Relaxed surfaces of SrPd3P2 (C2/m)

Miller indices refer to the conventional cell with roughly a = 15.3 Å, b = 4.1 Å, c = 7.5 Å, beta = 114.4°. A slab's termination, or an adsorbate's site, needn't be the most stable one. Unless it was free, the lattice is the bulk crystal's, which may come from another functional.

A (001) slab (8 P, 12 Pd and 4 Sr atoms), relaxed in RPBE:
24
Lattice="4.1315 0 0 2.0657 7.7283 0 0 0 28.1577" pbc="T T F"
Sr 2.066 5.505 7.878
P 2.066 0.204 8.398
Pd 2.066 2.426 9.344
P 4.132 3.772 9.419
Pd 4.131 0.408 9.67
Pd 4.131 6.171 10.122
Pd 2.065 4.622 11.201
Pd 4.131 2.738 11.672
P 2.066 6.972 11.766
Pd 2.066 0.64 11.921
P 2.065 2.855 12.981
Sr 4.131 5.288 13.631
Sr 4.132 0.886 14.527
P 2.066 3.32 15.177
Pd 2.065 5.534 16.236
P 4.131 6.93 16.392
Pd 4.132 3.436 16.485
Pd 2.067 1.552 16.956
Pd 0.001 0.003 18.036
Pd 4.132 5.766 18.488
P 4.131 2.402 18.739
Pd 2.066 3.748 18.813
P 2.066 5.97 19.76
Sr 2.066 0.67 20.28

A (001) slab with H added as an adsorbate (1 H, 16 P, 24 Pd and 8 Sr atoms), relaxed in RPBE with the first 36 atoms held:
49
Lattice="2.0657 7.7283 0 -8.2629 0 0 0 0 28.1577" pbc="T T F"
Sr -6.197 5.505 6.628
Sr -2.066 5.505 6.628
P -6.197 0.204 7.148
P -2.066 0.204 7.148
Pd -6.197 2.426 8.094
Pd -2.066 2.426 8.094
P -4.131 3.772 8.169
P 0.001 3.772 8.169
Pd -4.132 0.408 8.42
Pd 0 0.408 8.42
Pd -4.132 6.171 8.872
Pd -0.001 6.171 8.872
Pd -6.198 4.622 9.951
Pd -2.067 4.622 9.951
Pd -4.132 2.738 10.422
Pd 0 2.738 10.422
P -6.197 6.972 10.516
P -2.065 6.972 10.516
Pd -6.197 0.64 10.671
Pd -2.065 0.64 10.671
P -6.197 2.855 11.731
P -2.066 2.855 11.731
Sr -4.132 5.288 12.381
Sr 0 5.288 12.381
Sr -4.131 0.886 13.277
Sr 0 0.886 13.277
P -6.197 3.32 13.927
P -2.065 3.32 13.927
Pd -6.198 5.534 14.986
Pd -2.066 5.534 14.986
P -4.132 6.93 15.142
P 0 6.93 15.142
Pd -4.131 3.436 15.235
Pd 0 3.436 15.235
Pd -6.196 1.552 15.706
Pd -2.065 1.552 15.706
Pd -2.066 7.722 16.773
Pd 0.003 0.05 16.863
Pd -4.15 5.803 17.242
Pd 0.02 5.807 17.238
P -4.15 2.382 17.394
P 0.016 2.399 17.513
Pd -2.061 3.73 17.483
Pd -6.204 3.76 17.54
P -2.064 5.903 18.413
P -6.196 5.975 18.508
Sr -6.033 0.715 19.268
Sr -2.227 0.733 19.254
H -4.125 0.935 20.661

A (001) slab with H added as an adsorbate (1 H, 16 P, 24 Pd and 8 Sr atoms), relaxed in RPBE with the first 36 atoms held:
49
Lattice="2.0657 7.7283 0 -8.2629 0 0 0 0 28.1577" pbc="T T F"
Sr -6.197 5.505 6.628
Sr -2.066 5.505 6.628
P -6.197 0.204 7.148
P -2.066 0.204 7.148
Pd -6.197 2.426 8.094
Pd -2.066 2.426 8.094
P -4.131 3.772 8.169
P 0.001 3.772 8.169
Pd -4.132 0.408 8.42
Pd 0 0.408 8.42
Pd -4.132 6.171 8.872
Pd -0.001 6.171 8.872
Pd -6.198 4.622 9.951
Pd -2.067 4.622 9.951
Pd -4.132 2.738 10.422
Pd 0 2.738 10.422
P -6.197 6.972 10.516
P -2.065 6.972 10.516
Pd -6.197 0.64 10.671
Pd -2.065 0.64 10.671
P -6.197 2.855 11.731
P -2.066 2.855 11.731
Sr -4.132 5.288 12.381
Sr 0 5.288 12.381
Sr -4.131 0.886 13.277
Sr 0 0.886 13.277
P -6.197 3.32 13.927
P -2.065 3.32 13.927
Pd -6.198 5.534 14.986
Pd -2.066 5.534 14.986
P -4.132 6.93 15.142
P 0 6.93 15.142
Pd -4.131 3.436 15.235
Pd 0 3.436 15.235
Pd -6.196 1.552 15.706
Pd -2.065 1.552 15.706
Pd -6.194 7.718 16.785
Pd -4.134 0.004 16.853
Pd -4.156 5.759 17.259
Pd 0.023 5.767 17.265
P -4.151 2.4 17.476
P 0.011 2.391 17.467
Pd -6.197 3.749 17.576
Pd -2.075 3.697 17.559
P -2.065 5.891 18.482
P -6.198 5.975 18.572
Sr -6.242 0.707 19.032
Sr -2.023 0.706 19.028
H -2.069 6.085 19.947
